Relaxed structures from a DFT study of the asymmetric 60° grain boundary (-9 3 4)/(-5 -1 20) in C11b WSi2

They can include metastable forms and reference structures, such as a clean host or a free molecule. Learned potentials proposed many of the starting structures, and made any amorphous part.

A form of the boundary (198 Si and 99 W atoms), relaxed in r2SCAN:
297
Lattice="10.1499 0 0.0092 1.0284 11.9208 0.0019 -3.7803 4.1713 33.5215" pbc="T T T"
W 0 0 0
Si 8.122 6.617 0.118
Si 5.079 1.278 0.213
W 3.058 7.888 0.34
Si 10.157 2.581 0.445
W 5.075 3.86 0.649
Si 8.128 9.172 0.564
Si 3.057 10.471 0.779
Si 10.161 5.137 0.88
W 8.13 11.745 1.001
Si 5.085 6.436 1.112
Si 2.037 1.104 1.216
W 10.149 7.723 1.323
Si 7.095 2.406 1.456
Si 5.092 8.996 1.566
W 2.044 3.681 1.657
Si 10.153 10.295 1.79
Si 7.118 4.966 1.876
W 5.079 11.573 1.989
Si 2.034 6.268 2.118
Si 9.137 0.935 2.207
Si 4.07 2.231 2.44
W 7.11 7.542 2.353
Si 2.044 8.829 2.542
W 9.136 3.519 2.632
Si 7.099 10.127 2.818
Si 4.084 4.782 2.913
W 2.038 11.396 2.99
Si 9.144 6.091 3.106
Si 6.071 0.756 3.239
W 4.066 7.368 3.313
Si 1.016 2.068 3.444
W 6.119 3.324 3.605
Si 9.145 8.648 3.6
Si 4.081 9.952 3.799
Si 1.02 4.647 3.859
W 9.136 11.232 3.987
Si 6.11 5.9 4.087
Si 3.066 0.584 4.254
W 1.036 7.192 4.262
Si 8.121 1.907 4.399
W 3.038 3.168 4.633
Si 6.041 8.491 4.663
Si 1.016 9.755 4.774
Si 8.1 4.452 4.929
W 6.098 11.078 4.992
Si 3.06 5.738 5.103
Si 1.023 12.344 5.185
W 8.11 7.032 5.323
Si 5.066 1.816 5.402
Si 3.037 8.312 5.514
W 0.012 3.036 5.562
Si 8.138 9.618 5.8
W 3.015 10.909 5.972
Si 0.006 5.679 6.059
Si 8.053 12.194 6.182
W 5.063 6.796 6.255
Si 2.016 1.565 6.364
Si 4.67 4.193 6.527
W 7.073 2.844 6.643
Si 2.003 4.171 6.817
W 10.161 10.811 6.948
Si 7.01 5.397 7.035
Si 9.2 1.505 7.215
Si 9.738 8.039 7.201
W 1.961 6.724 7.297
Si 7.051 8.06 7.494
W 4.491 8.917 7.625
Si 1.863 9.255 7.723
Si 4.78 11.495 7.674
W 7.129 10.604 8.016
Si 2.052 11.899 8.147
Si 5.835 1.263 8.274
Si 3.431 1.896 8.511
Si 8.685 3.523 8.521
W 0.924 2.521 8.624
Si 5.946 3.812 8.796
Si 9.263 12.008 8.843
W 3.423 4.439 8.949
Si 0.873 5.126 9.002
Si 8.472 5.782 9.161
W 5.973 6.375 9.284
Si 3.504 7.026 9.267
Si 0.865 7.676 9.456
W 8.49 8.244 9.647
Si 5.963 8.973 9.722
Si 3.426 9.651 9.813
W 0.843 10.271 9.961
Si 5.955 11.53 10.172
Si 8.382 10.576 10.291
W 3.462 12.203 10.274
Si 0.979 12.842 10.414
Si 7.447 1.579 10.559
W 4.976 2.172 10.607
Si 2.434 2.871 10.692
Si -0.112 3.466 10.822
W 7.512 4.097 10.938
Si 4.963 4.757 11.019
Si 2.416 5.424 11.123
W -0.113 6.031 11.277
Si 7.491 6.668 11.353
Si 4.941 7.318 11.478
W 2.422 7.989 11.59
Si -0.109 8.594 11.715
Si 7.448 9.151 11.919
W 4.965 9.897 11.968
Si 2.424 10.549 12.015
Si -0.101 11.178 12.198
W 7.508 11.801 12.304
Si 4.981 12.46 12.381
Si 2.448 13.116 12.5
W -1.12 1.822 12.604
Si 6.486 2.47 12.718
Si 3.948 3.125 12.826
W 1.421 3.755 12.943
Si -1.114 4.395 13.033
Si 6.482 5.036 13.157
W 3.951 5.687 13.268
Si 1.424 6.325 13.355
Si 9.023 6.961 13.5
W 6.48 7.588 13.627
Si 3.949 8.252 13.695
Si 1.417 8.901 13.825
W 9.03 9.533 13.958
Si 6.488 10.169 14.059
Si 3.953 10.828 14.166
W 1.427 11.474 14.275
Si 9.046 12.102 14.384
Si 6.497 12.754 14.51
W 3.969 13.399 14.599
Si 0.411 2.121 14.701
Si 8.013 2.764 14.83
W 5.478 3.4 14.936
Si 2.946 4.049 15.027
Si 0.404 4.695 15.157
W 8.018 5.326 15.263
Si 5.478 5.962 15.369
Si 2.943 6.622 15.49
W 0.412 7.261 15.596
Si 8.025 7.893 15.705
Si 5.478 8.541 15.836
W 2.95 9.191 15.931
Si 0.422 9.827 16.035
Si 8.024 10.473 16.171
W 5.49 11.114 16.27
Si 2.963 11.758 16.366
Si 0.416 12.405 16.496
W 8.033 13.044 16.6
Si 5.5 13.681 16.701
Si 1.929 2.414 16.824
W -0.605 3.051 16.925
Si 7.012 3.69 17.029
Si 4.466 4.337 17.159
W 1.938 4.981 17.255
Si -0.595 5.622 17.353
Si 7.007 6.268 17.49
W 4.478 6.904 17.594
Si 1.95 7.554 17.689
Si -0.597 8.202 17.82
W 7.017 8.834 17.929
Si 4.485 9.473 18.034
Si 1.95 10.133 18.155
W -0.59 10.769 18.261
Si 7.024 11.4 18.367
Si 4.482 12.046 18.498
W 1.95 12.695 18.589
Si -0.585 13.331 18.694
Si 7.017 13.974 18.823
W 3.46 2.696 18.925
Si 0.931 3.341 19.014
Si -1.617 3.993 19.141
W 6.001 4.621 19.25
Si 3.476 5.267 19.359
Si 0.94 5.926 19.466
W -1.602 6.562 19.567
Si 6.012 7.194 19.699
Si 3.479 7.843 19.829
W 0.948 8.507 19.897
Si -1.595 9.134 20.024
Si 6.004 9.77 20.17
W 3.478 10.408 20.257
Si 0.946 11.059 20.368
Si 8.543 11.7 20.492
W 6.008 12.34 20.581
Si 3.48 12.97 20.699
Si 0.942 13.625 20.806
W 8.548 14.273 20.92
Si 4.98 2.979 21.025
Si 2.447 3.635 21.144
W -0.08 4.294 21.221
Si 7.529 4.917 21.327
Si 5.004 5.546 21.51
W 2.464 6.198 21.557
Si -0.02 6.944 21.606
Si 7.537 7.501 21.809
W 5.006 8.106 21.935
Si 2.487 8.777 22.047
Si -0.062 9.427 22.171
W 7.541 10.064 22.248
Si 5.012 10.671 22.402
Si 2.465 11.338 22.505
W -0.083 11.998 22.586
Si 7.54 12.629 22.703
Si 4.994 13.224 22.833
W 2.452 13.923 22.918
Si -0.019 14.516 22.966
Si 6.45 3.253 23.11
Si -0.954 5.519 23.234
W 3.966 3.892 23.251
Si 1.473 4.565 23.353
W 6.586 5.824 23.564
Si 4.003 6.444 23.711
Si 1.465 7.122 23.803
W -1.061 7.851 23.877
Si 6.563 8.419 24.069
W 1.455 9.72 24.24
Si 3.925 9.069 24.257
Si -1.044 10.313 24.364
Si 6.555 10.969 24.523
W 4.005 11.656 24.575
Si -1.835 4.087 24.682
Si 1.482 12.283 24.728
W 6.505 13.574 24.9
Si -1.256 12.572 25.003
Si 3.998 14.199 25.014
Si 1.594 14.832 25.251
Si 5.377 4.196 25.378
W 0.299 5.491 25.509
Si 5.565 6.84 25.801
Si 2.649 4.6 25.851
W 2.937 7.178 25.899
Si 0.378 8.035 26.03
W 5.467 9.371 26.228
Si -2.309 8.056 26.324
Si -1.771 14.59 26.31
Si 0.418 10.698 26.49
W -2.732 5.284 26.576
Si 5.425 11.924 26.708
W 0.356 13.251 26.882
Si 2.758 11.902 26.998
Si 5.412 14.53 27.16
Si -0.624 3.901 27.342
W 2.366 9.299 27.27
Si 7.422 10.416 27.465
W 4.414 5.186 27.552
Si -0.71 6.477 27.725
Si 4.392 7.783 28.01
W 7.417 13.059 27.963
Si 2.363 14.279 28.122
W -0.682 9.063 28.201
Si 6.405 3.751 28.34
Si 4.368 10.357 28.422
W 1.33 5.017 28.532
Si -0.671 11.643 28.595
Si 6.413 6.34 28.751
Si 1.387 7.604 28.862
W 4.39 12.927 28.892
Si -0.692 14.188 29.126
W 6.393 8.903 29.262
Si 4.362 15.511 29.271
Si 1.318 10.195 29.438
W -1.708 4.863 29.537
Si 3.347 6.143 29.726
Si 6.408 11.448 29.665
Si -1.717 7.447 29.924
W 1.31 12.771 29.919
Si 6.412 14.027 30.08
W 3.362 8.727 30.212
Si 1.358 15.339 30.286
Si -1.716 10.004 30.418
W 5.39 4.699 30.534
Si 3.344 11.313 30.611
Si 0.329 5.968 30.707
W -1.707 12.576 30.893
Si 5.385 7.266 30.983
Si 3.359 13.864 31.085
W 0.318 8.553 31.171
Si -1.709 15.16 31.317
Si 5.395 9.826 31.406
W 2.349 4.522 31.536
Si 0.311 11.129 31.648
Si -2.725 5.8 31.735
W 5.385 12.414 31.867
Si 2.336 7.099 31.958
Si 0.334 13.689 32.069
W -2.721 8.372 32.202
Si 5.391 14.991 32.308
Si 2.343 9.659 32.413
W -0.701 4.35 32.524
Si -2.733 10.958 32.644
Si 4.372 5.624 32.746
W 2.353 12.235 32.875
Si -0.699 6.923 32.96
Si -2.729 13.514 33.08
W 4.371 8.207 33.185
Si 2.349 14.817 33.312
Si -0.693 9.478 33.406

A form of the boundary (198 Si and 99 W atoms), relaxed in r2SCAN:
297
Lattice="10.1499 0 0.0092 1.0284 11.9208 -0.0027 -3.7094 4.231 33.5578" pbc="T T T"
W 0 0 0
Si 8.131 6.614 0.098
Si 5.08 1.277 0.218
W 3.048 7.889 0.345
Si 10.155 2.585 0.449
Si 8.132 9.163 0.549
W 5.072 3.864 0.651
Si 3.051 10.467 0.788
Si 10.157 5.136 0.891
W 8.136 11.746 0.987
Si 5.076 6.435 1.123
Si 2.03 1.102 1.223
W 10.158 7.717 1.335
Si 7.106 2.412 1.448
Si 5.081 8.989 1.55
W 2.039 3.682 1.672
Si 10.16 10.297 1.787
Si 7.121 4.974 1.872
W 5.086 11.569 1.993
Si 2.033 6.267 2.129
Si 9.134 0.929 2.215
W 7.114 7.536 2.336
Si 4.071 2.24 2.429
W 9.143 3.519 2.646
Si 2.033 8.817 2.57
Si 7.126 10.127 2.753
Si 4.082 4.789 2.926
W 2.045 11.393 3.019
Si 9.134 6.087 3.122
Si 6.097 0.767 3.209
W 4.048 7.379 3.33
Si 0.995 2.061 3.463
W 6.129 3.331 3.583
Si 9.149 8.648 3.563
Si 4.063 9.942 3.771
Si 1.013 4.63 3.88
W 9.134 11.225 3.978
Si 3.042 0.607 4.193
Si 6.057 5.88 4.176
Si 8.124 1.893 4.422
W 1.006 7.202 4.352
Si 6.109 8.436 4.518
W 3.027 3.166 4.639
Si 0.999 9.783 4.822
Si 8.081 4.433 4.925
W 6.098 11.082 4.968
Si 3.083 5.74 5.145
Si 0.996 12.328 5.24
W 8.12 7.025 5.332
Si 5.121 1.923 5.361
W -0.004 2.976 5.598
Si 3.047 8.281 5.629
Si 8.138 9.609 5.799
Si 0.002 5.535 6.078
W 3.115 10.901 6.053
Si 8.146 12.176 6.237
W 5.1 6.859 6.291
Si 1.948 1.568 6.397
W 7.084 2.824 6.646
Si 4.721 4.204 6.55
Si 5.162 9.36 6.59
Si -0.081 8.141 6.656
Si 2.043 4.124 6.838
Si 5.266 12.298 6.941
W 10.136 10.734 6.959
Si 7.079 5.383 7.107
W 1.951 6.691 7.31
Si 9.111 1.474 7.414
Si 7.109 7.963 7.55
Si 1.911 9.243 7.774
W 6.955 10.604 7.956
Si 1.892 11.866 8.219
W 9.136 6.403 8.255
Si 4.317 10.767 8.357
Si 6.251 1.229 8.49
Si 8.722 3.836 8.54
Si 3.452 1.918 8.607
W 0.959 2.456 8.657
Si 6.03 3.829 8.831
W 3.451 4.444 8.95
Si 0.884 5.015 9.106
Si 3.617 7.024 9.2
W 6.065 6.394 9.32
Si 0.894 7.697 9.514
W 8.547 8.514 9.656
Si 6.03 8.951 9.786
Si 8.686 11.086 9.823
Si 3.4 9.501 9.987
W 0.945 10.235 10.024
Si 6.023 11.545 10.229
W 3.471 12.165 10.317
Si 0.91 12.822 10.397
Si 7.522 1.571 10.558
W 4.999 2.185 10.625
Si 2.448 2.859 10.743
Si -0.128 3.474 10.831
W 7.525 4.101 10.976
Si 5.001 4.774 11.035
Si 2.46 5.44 11.138
W -0.071 6.039 11.318
Si 7.6 6.688 11.292
Si 5.007 7.309 11.511
W 2.456 7.963 11.638
Si -0.099 8.626 11.745
Si 7.537 9.304 11.847
W 4.988 9.903 11.987
Si 2.45 10.555 12.083
Si -0.086 11.189 12.198
W 7.549 11.853 12.295
Si 5.01 12.479 12.408
Si 2.451 13.126 12.523
W -1.087 1.839 12.628
Si 6.534 2.524 12.713
Si 3.982 3.142 12.848
W 1.45 3.772 12.967
Si -1.088 4.425 13.049
Si 6.529 5.082 13.155
W 3.981 5.704 13.294
Si 1.438 6.33 13.381
Si 9.055 6.987 13.504
W 6.538 7.637 13.617
Si 3.999 8.258 13.733
Si 1.45 8.91 13.861
W 9.075 9.564 13.977
Si 6.545 10.196 14.062
Si 3.992 10.845 14.197
W 1.465 11.489 14.302
Si 9.081 12.128 14.398
Si 6.541 12.779 14.512
W 4.002 13.417 14.618
Si 0.445 2.14 14.727
Si 8.045 2.789 14.846
W 5.512 3.424 14.949
Si 2.978 4.069 15.049
Si 0.432 4.714 15.18
W 8.052 5.353 15.286
Si 5.523 5.993 15.373
Si 2.973 6.641 15.51
W 0.445 7.28 15.624
Si 8.061 7.918 15.718
Si 5.524 8.57 15.843
W 2.987 9.209 15.956
Si 0.454 9.847 16.06
Si 8.064 10.5 16.185
W 5.53 11.143 16.284
Si 2.997 11.777 16.392
Si 0.451 12.425 16.519
W 8.069 13.07 16.614
Si 5.537 13.709 16.713
Si 1.962 2.432 16.849
W -0.57 3.071 16.948
Si 7.048 3.717 17.043
Si 4.502 4.365 17.17
W 1.97 4.999 17.278
Si -0.565 5.642 17.377
Si 7.045 6.295 17.502
W 4.512 6.933 17.607
Si 1.976 7.572 17.72
Si -0.562 8.224 17.845
W 7.054 8.862 17.939
Si 4.527 9.501 18.053
Si 1.977 10.149 18.189
W -0.553 10.789 18.276
Si 7.067 11.427 18.382
Si 4.521 12.073 18.513
W 1.987 12.718 18.614
Si -0.546 13.352 18.716
Si 7.054 14.002 18.836
W 3.497 2.724 18.944
Si 0.959 3.363 19.05
Si -1.582 4.014 19.164
W 6.034 4.653 19.26
Si 3.507 5.297 19.365
Si 0.954 5.945 19.5
W -1.576 6.578 19.586
Si 6.049 7.232 19.702
Si 3.5 7.883 19.829
W 0.961 8.505 19.946
Si -1.556 9.155 20.058
Si 6.061 9.812 20.181
W 3.519 10.438 20.268
Si 0.97 11.06 20.407
Si 8.587 11.716 20.513
W 6.05 12.37 20.596
Si 3.518 13 20.714
Si 0.965 13.618 20.849
W 8.586 14.303 20.934
Si 5.048 3.015 21.04
Si 2.489 3.662 21.154
W -0.05 4.289 21.267
Si 7.585 4.953 21.365
Si 5.049 5.587 21.48
W 2.511 6.239 21.576
Si -0.038 6.838 21.715
Si 7.598 7.516 21.817
W 5.043 8.179 21.925
Si 2.492 8.833 22.052
W 7.57 10.103 22.245
Si -0.101 9.454 22.27
Si 5.04 10.702 22.424
Si 2.498 11.368 22.527
W -0.025 12.041 22.586
Si 7.627 12.668 22.732
Si 5.051 13.283 22.819
W 2.501 13.957 22.937
Si -0.023 14.571 23.004
Si 6.589 3.319 23.165
W 4.028 3.977 23.245
Si 1.476 4.597 23.334
W 6.554 5.907 23.539
Si 4.099 6.641 23.575
Si -1.186 5.055 23.739
Si 1.47 7.191 23.776
W -1.048 7.627 23.907
Si 6.605 8.445 24.048
W 1.434 9.748 24.242
Si 3.882 9.118 24.363
Si 6.615 11.127 24.457
W 4.049 11.698 24.613
Si 1.47 12.313 24.731
W 6.54 13.686 24.905
Si -1.222 12.305 25.023
Si 4.047 14.224 24.955
Si 1.248 14.913 25.072
Si 3.182 5.374 25.206
Si 5.607 4.276 25.344
W -1.637 9.739 25.307
W 0.544 5.538 25.607
Si 5.588 6.899 25.789
Si 0.39 8.178 26.012
Si -1.612 14.668 26.149
W 5.548 9.451 26.253
Si 0.42 10.758 26.455
Si 2.233 3.843 26.622
W -2.637 5.408 26.603
Si 5.456 12.018 26.724
Si -2.569 8.001 26.898
W 0.416 13.318 26.916
Si 2.337 6.782 26.972
Si 2.779 11.938 27.012
Si 5.551 14.573 27.165
Si -0.646 3.966 27.325
W 2.399 9.283 27.271
W 4.385 5.24 27.51
Si 7.497 10.607 27.485
Si -0.639 6.533 27.763
Si 4.453 7.861 27.933
W 7.503 13.166 27.964
W -0.621 9.117 28.231
Si 2.378 14.219 28.201
Si 6.503 3.814 28.322
Si 4.416 10.402 28.418
W 1.401 5.06 28.595
Si -0.582 11.708 28.638
Si 6.5 6.359 28.741
W 4.472 12.975 28.924
Si 1.39 7.706 29.045
Si -0.625 14.249 29.141
W 6.493 8.939 29.21
Si 1.442 10.262 29.387
Si 4.457 15.535 29.37
W -1.634 4.917 29.585
Si 6.486 11.512 29.682
Si 3.437 6.199 29.791
Si -1.649 7.494 29.999
W 1.37 12.811 29.979
Si 6.504 14.08 30.1
W 3.451 8.763 30.233
Si -1.634 10.055 30.44
Si 1.402 15.375 30.354
W 5.454 4.749 30.543
Si 3.417 11.353 30.637
Si 0.373 6.015 30.81
W -1.644 12.622 30.916
Si 5.467 7.325 30.992
Si 3.428 13.901 31.133
W 0.385 8.606 31.226
Si -1.635 15.212 31.348
Si 5.466 9.874 31.433
W 2.414 4.573 31.569
Si 0.378 11.168 31.691
Si -2.661 5.845 31.775
W 5.46 12.46 31.89
Si 2.419 7.153 32.012
Si 0.393 13.73 32.114
W -2.659 8.425 32.228
Si 5.469 15.04 32.339
Si 2.424 9.707 32.44
W -0.637 4.396 32.575
Si -2.658 11.006 32.671
Si 4.448 5.674 32.775
W 2.428 12.278 32.911
Si -0.633 6.979 33.014
Si -2.655 13.557 33.113
W 4.451 8.252 33.218
Si 2.419 14.865 33.345
Si -0.632 9.528 33.464

A form of the boundary (198 Si and 99 W atoms), relaxed in r2SCAN:
297
Lattice="10.1499 0 0.0109 1.0284 11.9208 0.0025 -3.7712 4.224 33.5511" pbc="T T T"
W 0 0 0
Si 8.121 6.615 0.118
Si 5.078 1.277 0.218
W 3.057 7.888 0.32
Si 10.151 2.581 0.461
Si 8.123 9.166 0.562
W 5.071 3.864 0.655
Si 3.06 10.475 0.772
Si 10.154 5.133 0.892
W 8.132 11.743 0.996
Si 5.08 6.436 1.123
Si 2.039 1.111 1.22
W 10.159 7.716 1.32
Si 7.092 2.409 1.468
Si 5.087 8.992 1.549
W 2.042 3.682 1.669
Si 10.163 10.303 1.767
Si 7.105 4.964 1.897
W 5.078 11.574 1.988
Si 2.056 6.261 2.083
Si 9.133 0.935 2.23
W 7.112 7.532 2.358
Si 4.066 2.229 2.451
Si 2.055 8.823 2.521
W 9.134 3.518 2.662
Si 7.097 10.131 2.799
Si 4.086 4.785 2.924
W 2.055 11.415 2.985
Si 9.127 6.08 3.109
Si 6.087 0.768 3.218
W 4.05 7.375 3.317
Si 1.005 2.051 3.477
Si 9.132 8.661 3.526
W 6.108 3.323 3.617
Si 1.027 4.597 3.843
Si 4.08 9.955 3.768
W 9.135 11.228 3.966
Si 6.034 5.891 4.203
Si 3.067 0.594 4.281
W 1.021 7.198 4.275
Si 8.114 1.893 4.472
Si 6.079 8.461 4.561
W 3.035 3.166 4.654
Si 1.08 9.848 4.664
W 6.114 11.054 4.949
Si 8.065 4.422 4.951
Si 3.074 5.744 5.128
Si 0.971 12.367 5.3
Si 5.079 1.797 5.409
W 8.15 7.019 5.37
W -0.002 3.007 5.617
Si 3.053 8.306 5.599
Si 8.105 9.623 5.801
Si 0.051 5.502 5.915
W 3.058 10.886 5.995
Si 8.098 12.191 6.205
W 5.038 6.872 6.327
Si 0.126 8.341 6.254
Si 1.981 1.553 6.426
Si 4.681 4.151 6.53
W 7.009 2.844 6.668
Si 5.098 9.468 6.686
W 10.168 10.701 6.849
Si 2.019 4.131 6.851
Si 6.926 5.374 7.081
W 1.85 6.706 7.278
Si 7.03 8.033 7.556
Si 9.347 6.885 7.713
Si 1.955 9.285 7.761
Si 4.635 11.551 7.926
W 7.023 10.578 7.986
Si 1.91 11.928 8.163
W 9.554 12.727 8.342
Si 5.965 1.254 8.395
Si 3.445 1.969 8.522
Si 8.699 3.313 8.473
W 0.941 2.536 8.67
Si 5.944 3.813 8.844
W 3.441 4.489 8.928
Si 0.916 5.097 9.119
Si 3.573 7.137 9.171
Si 8.431 5.634 9.343
W 6.007 6.364 9.349
Si 0.888 7.72 9.528
W 8.482 8.263 9.692
Si 5.945 8.962 9.725
Si 3.435 9.613 9.822
W 0.914 10.255 9.958
Si 8.581 10.87 9.965
Si 6.006 11.521 10.186
W 3.468 12.197 10.268
Si 0.907 12.849 10.403
Si 7.491 1.577 10.509
W 4.954 2.197 10.638
Si 2.442 2.87 10.72
Si -0.119 3.471 10.868
W 7.495 4.11 11.004
Si 4.958 4.771 11.061
Si 2.445 5.461 11.149
W -0.105 6.043 11.319
Si 7.488 6.726 11.413
Si 4.949 7.334 11.505
W 2.435 7.996 11.619
Si -0.105 8.635 11.722
Si 7.498 9.286 11.832
W 4.963 9.912 11.956
Si 2.436 10.564 12.018
Si -0.105 11.198 12.164
W 7.521 11.843 12.29
Si 4.988 12.476 12.391
Si 2.445 13.131 12.513
W -1.111 1.848 12.645
Si 6.494 2.475 12.734
Si 3.953 3.14 12.852
W 1.432 3.783 12.961
Si -1.111 4.415 13.072
Si 6.489 5.061 13.19
W 3.957 5.708 13.296
Si 1.437 6.35 13.385
Si 9.033 6.998 13.525
W 6.499 7.633 13.634
Si 3.97 8.273 13.72
Si 1.426 8.925 13.837
W 9.043 9.566 13.956
Si 6.509 10.198 14.048
Si 3.96 10.851 14.173
W 1.435 11.491 14.278
Si 9.049 12.13 14.383
Si 6.507 12.775 14.511
W 3.974 13.421 14.615
Si 0.415 2.142 14.717
Si 8.021 2.787 14.851
W 5.483 3.427 14.961
Si 2.955 4.07 15.053
Si 0.414 4.72 15.18
W 8.027 5.356 15.291
Si 5.494 5.997 15.387
Si 2.95 6.648 15.512
W 0.419 7.287 15.616
Si 8.033 7.926 15.716
Si 5.489 8.573 15.844
W 2.958 9.215 15.944
Si 0.426 9.854 16.041
Si 8.031 10.502 16.174
W 5.498 11.142 16.277
Si 2.967 11.781 16.375
Si 0.424 12.431 16.504
W 8.037 13.069 16.612
Si 5.507 13.708 16.714
Si 1.936 2.441 16.841
W -0.594 3.079 16.943
Si 7.02 3.718 17.051
Si 4.476 4.367 17.179
W 1.945 5.006 17.278
Si -0.588 5.647 17.381
Si 7.017 6.294 17.514
W 4.485 6.934 17.611
Si 1.954 7.575 17.711
Si -0.59 8.223 17.839
W 7.024 8.861 17.938
Si 4.494 9.501 18.043
Si 1.949 10.152 18.168
W -0.584 10.793 18.263
Si 7.03 11.428 18.374
Si 4.488 12.079 18.502
W 1.96 12.722 18.594
Si -0.578 13.361 18.703
Si 7.029 14.006 18.838
W 3.469 2.728 18.939
Si 0.937 3.374 19.044
Si -1.605 4.019 19.172
W 6.008 4.657 19.276
Si 3.483 5.297 19.382
Si 0.934 5.95 19.507
W -1.6 6.582 19.599
Si 6.017 7.223 19.718
Si 3.474 7.876 19.834
W 0.944 8.515 19.921
Si -1.59 9.151 20.029
Si 6.006 9.799 20.17
W 3.486 10.44 20.259
Si 0.954 11.087 20.365
Si 8.555 11.733 20.483
W 6.011 12.365 20.594
Si 3.49 13.008 20.703
Si 0.95 13.674 20.82
W 8.554 14.3 20.91
Si 4.998 3.017 21.042
Si 2.456 3.673 21.164
W -0.078 4.305 21.264
Si 7.548 4.951 21.391
Si 5.007 5.584 21.536
W 2.48 6.237 21.598
Si -0.055 6.863 21.723
Si 7.548 7.514 21.832
W 5.008 8.152 21.935
Si 2.494 8.814 22.05
Si -0.044 9.422 22.141
W 7.548 10.105 22.236
Si 4.998 10.688 22.406
Si 2.485 11.377 22.494
W -0.052 12.038 22.551
Si 7.562 12.678 22.686
Si 5.001 13.279 22.835
W 2.49 13.951 22.916
Si -0.047 14.571 23.046
Si 6.536 3.299 23.152
W 3.975 3.951 23.287
Si 1.437 4.628 23.369
Si -1.138 5.278 23.589
W 6.529 5.894 23.597
Si 4.008 6.535 23.733
Si 1.498 7.187 23.83
W -1.039 7.886 23.863
Si 6.556 8.429 24.027
W 1.436 9.784 24.206
Si -0.988 10.514 24.212
Si 3.871 9.012 24.383
Si 6.527 11.052 24.436
W 4.003 11.66 24.626
Si 1.499 12.335 24.71
W 6.502 13.612 24.885
Si 3.998 14.18 25.033
Si -1.255 12.835 25.082
W -2.111 3.421 25.213
Si 1.478 14.894 25.16
Si 5.533 4.221 25.391
Si 2.808 4.597 25.629
W 0.42 5.571 25.569
Si 5.488 6.864 25.793
Si -1.903 9.264 25.841
Si 0.414 8.116 25.998
W 5.593 9.442 26.276
Si 0.518 10.775 26.474
W -2.724 5.448 26.705
Si 5.424 12.018 26.704
Si 2.345 6.681 26.869
W 0.434 13.305 26.887
Si 2.763 11.998 27.024
Si 5.462 14.596 27.129
W 2.405 9.276 27.228
Si 7.317 7.808 27.301
Si -0.655 3.957 27.35
W 4.386 5.263 27.56
Si 7.392 10.647 27.639
Si -0.662 6.526 27.754
W 7.445 13.141 27.938
Si 4.39 7.843 27.956
Si 2.364 14.351 28.145
W -0.706 9.13 28.185
Si 6.472 3.782 28.254
Si 4.369 10.404 28.426
W 1.329 5.094 28.606
Si -0.621 11.727 28.604
Si 6.364 6.3 28.89
W 4.408 12.983 28.901
Si 1.364 7.687 28.994
Si -0.671 14.256 29.083
W 6.422 8.95 29.28
Si 4.376 15.554 29.274
Si 1.41 10.257 29.352
W -1.691 4.921 29.588
Si 6.417 11.551 29.712
Si 3.363 6.194 29.787
W 1.335 12.825 29.938
Si -1.689 7.487 30.029
Si 6.438 14.098 30.078
W 3.393 8.774 30.238
Si 1.356 15.38 30.337
Si -1.684 10.069 30.445
W 5.388 4.733 30.57
Si 3.357 11.364 30.63
Si 0.346 6.017 30.756
W -1.691 12.631 30.893
Si 5.388 7.325 31.034
Si 3.378 13.919 31.104
W 0.332 8.617 31.197
Si -1.69 15.214 31.324
Si 5.387 9.887 31.472
W 2.365 4.575 31.566
Si 0.338 11.185 31.658
Si -2.72 5.845 31.788
W 5.402 12.467 31.885
Si 2.356 7.157 32.006
Si 0.351 13.74 32.087
W -2.716 8.432 32.235
Si 5.404 15.037 32.334
Si 2.363 9.712 32.432
W -0.689 4.405 32.559
Si -2.711 11.016 32.663
Si 4.383 5.674 32.783
W 2.372 12.285 32.9
Si -0.68 6.982 32.993
Si -2.708 13.567 33.093
W 4.386 8.26 33.235
Si 2.366 14.871 33.337
Si -0.678 9.533 33.436
